Relaxed surfaces of ThSnPt (F-43m)

Miller indices refer to the conventional cell with roughly a = 6.7 Å. A slab's termination, or an adsorbate's site, needn't be the most stable one. Unless it was free, the lattice is the bulk crystal's, which may come from another functional.

A (100) slab (10 Pt, 10 Sn and 10 Th atoms), relaxed in r2SCAN+rVV10:
30
Lattice="6.7714 0 0 0 6.7714 0 0 0 32.5485" pbc="T T F"
Pt 1.693 5.079 8.473
Sn 3.448 0.062 9.484
Th 6.7 0.072 9.532
Th 3.457 3.314 9.532
Sn 6.709 3.324 9.484
Pt 1.693 1.693 11.228
Pt 5.079 5.079 11.227
Sn 6.768 0.004 12.884
Th 0.003 3.389 12.893
Sn 3.389 3.382 12.884
Th 3.382 6.768 12.893
Pt 5.079 1.693 14.571
Pt 1.693 5.079 14.582
Th 0 0 16.274
Sn 3.386 0 16.274
Sn -0.001 3.386 16.274
Th 3.386 3.386 16.274
Pt 1.693 1.693 17.967
Pt 5.079 5.079 17.977
Th 3.382 0.004 19.656
Th 0.003 3.382 19.656
Sn 3.389 3.389 19.664
Sn 6.768 6.768 19.664
Pt 5.079 1.693 21.321
Pt 1.693 5.079 21.321
Th 3.457 3.457 23.016
Th 6.7 6.7 23.016
Sn 6.709 3.448 23.064
Sn 3.448 6.709 23.064
Pt 1.693 1.693 24.076

A (100) slab (5 Pt, 5 Sn and 5 Th atoms), relaxed in r2SCAN+rVV10 with the first 6 atoms held:
15
Lattice="4.7881 0 0 0 4.7881 0 0 0 30.8556" pbc="T T F"
Th 0 0 12.889
Sn 2.394 2.394 12.889
Pt 0 2.394 14.581
Sn 0 0 16.274
Th 2.394 2.394 16.274
Pt 2.394 0 17.967
Pt 0 2.394 8.271
Sn 0 0 9.464
Th 2.394 2.394 9.532
Pt 2.394 0 11.237
Th 0 0 19.654
Sn 2.394 2.394 19.655
Pt 0 2.394 21.318
Th 2.394 2.394 22.988
Sn 0 0 23.066

A (110) slab (7 Pt, 7 Sn and 7 Th atoms), relaxed in r2SCAN+rVV10:
21
Lattice="4.7881 0 0 0 6.7714 0 0 0 29.9843" pbc="T T F"
Sn 0 3.347 7.692
Th 0 6.719 7.818
Pt 2.394 1.587 8.067
Th 2.394 3.374 10.161
Pt 0 5.161 10.178
Sn 2.394 6.723 10.244
Th 0 0.043 12.607
Pt 2.394 1.721 12.605
Sn 0 3.433 12.581
Sn 2.394 0.033 14.992
Th 2.394 3.423 14.992
Pt 0 5.127 14.992
Th 0 0.043 17.378
Pt 2.394 1.721 17.379
Sn 0 3.433 17.403
Sn 2.394 6.723 19.74
Th 2.394 3.374 19.823
Pt 0 5.161 19.806
Pt 2.394 1.587 21.917
Th 0 6.719 22.166
Sn 0 3.347 22.292

A (310) slab (10 Pt, 10 Sn and 10 Th atoms), relaxed in r2SCAN+rVV10:
30
Lattice="6.7714 0 0 0 10.7065 0 0 0 25.2559" pbc="T T F"
Sn 3.294 10.614 7.808
Th 6.669 0.106 7.939
Pt 1.783 5.035 8.322
Sn 6.741 3.11 8.841
Th 3.486 3.003 8.881
Pt 5.129 8.708 9.119
Sn 3.496 6.456 9.821
Th 0.029 6.388 9.911
Pt 1.607 1.043 10.029
Pt 5.087 4.26 11.001
Th 3.39 9.619 11.016
Sn 0.031 9.638 11.088
Sn 3.36 2.121 12.121
Pt 1.643 7.477 12.059
Th 6.745 2.144 12.17
Th 3.36 5.351 13.086
Sn 6.746 5.373 13.135
Pt 5.029 0.018 13.197
Th 0.004 8.582 14.239
Sn 3.417 8.563 14.168
Pt 1.701 3.235 14.255
Pt 4.992 6.451 15.227
Th 3.415 1.106 15.345
Sn 0.11 1.038 15.435
Pt 1.743 9.493 16.137
Sn 3.355 4.384 16.415
Th 0.1 4.491 16.375
Pt 5.169 2.46 16.933
Th 3.284 7.389 17.317
Sn 6.68 7.587 17.448

A (210) slab (10 Pt, 10 Sn and 10 Th atoms), relaxed in r2SCAN+rVV10 with the first 12 atoms held:
30
Lattice="6.7714 0 0 -3.3857 7.5706 0 0 0 30.0042" pbc="T T F"
Pt -1.693 3.785 12.352
Th 0 1.514 13.109
Sn 3.386 1.514 13.109
Pt 1.693 6.814 13.867
Sn 0 4.542 14.624
Th 3.386 4.542 14.624
Pt 1.693 2.271 15.381
Sn 0 0 16.138
Th 3.386 0 16.138
Pt -1.693 5.299 16.895
Th 0 3.028 17.652
Sn 3.386 3.028 17.652
Pt 5.125 1.806 8.279
Sn -0.012 7.282 8.371
Th -3.225 7.474 8.625
Pt 1.79 5.331 9.6
Sn 0.096 3.068 9.972
Th 3.438 2.947 10.077
Pt 1.681 0.75 10.87
Th 0.053 6.037 11.567
Sn 3.475 6.034 11.652
Pt 5.04 0.79 18.448
Sn 0.081 6.094 19.131
Th 3.43 6.081 19.18
Pt 1.667 3.791 19.887
Th 3.495 1.644 20.742
Sn 0.078 1.491 20.764
Pt -1.601 6.774 21.177
Th -0.094 4.427 22.028
Sn 3.317 4.622 22.202

A (111) slab (4 Pt, 4 Sn and 4 Th atoms), relaxed in r2SCAN+rVV10 with the first 6 atoms held:
12
Lattice="4.7881 0 0 -2.394 4.1466 0 0 0 29.3031" pbc="T T F"
Sn 2.394 1.382 11.719
Pt 0 0 12.697
Th 0 2.764 13.674
Sn 0 0 15.629
Pt 0 2.764 16.606
Th 2.394 1.382 17.584
Sn 0 2.764 8.057
Pt 2.394 1.382 8.85
Th 0 0 9.749
Sn 0 2.764 19.514
Pt 2.394 1.382 20.593
Th 0 0 21.418

A (100) slab (14 Pt, 14 Sn and 14 Th atoms), relaxed in r2SCAN+rVV10 with the first 8 atoms held:
42
Lattice="6.7714 0 0 0 6.7714 0 0 0 39.3199" pbc="T T F"
Pt 1.693 1.693 17.967
Pt 5.079 5.079 17.967
Sn 0 0 19.66
Th 3.386 0 19.66
Th 0 3.386 19.66
Sn 3.386 3.386 19.66
Pt 5.079 1.693 21.353
Pt 1.693 5.079 21.353
Pt 1.693 5.079 8.473
Sn 3.447 0.061 9.486
Th 6.699 0.073 9.531
Th 3.458 3.313 9.531
Sn 6.71 3.324 9.486
Pt 1.693 1.693 11.225
Pt 5.079 5.079 11.225
Sn 6.767 0.004 12.882
Th 0.003 3.389 12.893
Sn 3.39 3.382 12.882
Th 3.382 6.768 12.893
Pt 5.079 1.693 14.573
Pt 1.693 5.079 14.584
Th 0 0 16.272
Sn 3.386 0 16.276
Sn 0 3.385 16.276
Th 3.386 3.386 16.272
Th 0 0 23.048
Sn 3.386 0 23.044
Sn 0 3.386 23.044
Th 3.386 3.386 23.048
Pt 1.693 1.693 24.736
Pt 5.079 5.079 24.747
Th 3.382 0.004 26.427
Th 0.003 3.382 26.427
Sn 3.39 3.39 26.437
Sn 6.767 6.767 26.437
Pt 5.079 1.693 28.095
Pt 1.693 5.079 28.095
Sn 6.71 3.447 29.834
Th 3.458 3.458 29.789
Sn 3.447 6.71 29.834
Th 6.699 6.699 29.789
Pt 1.693 1.693 30.847
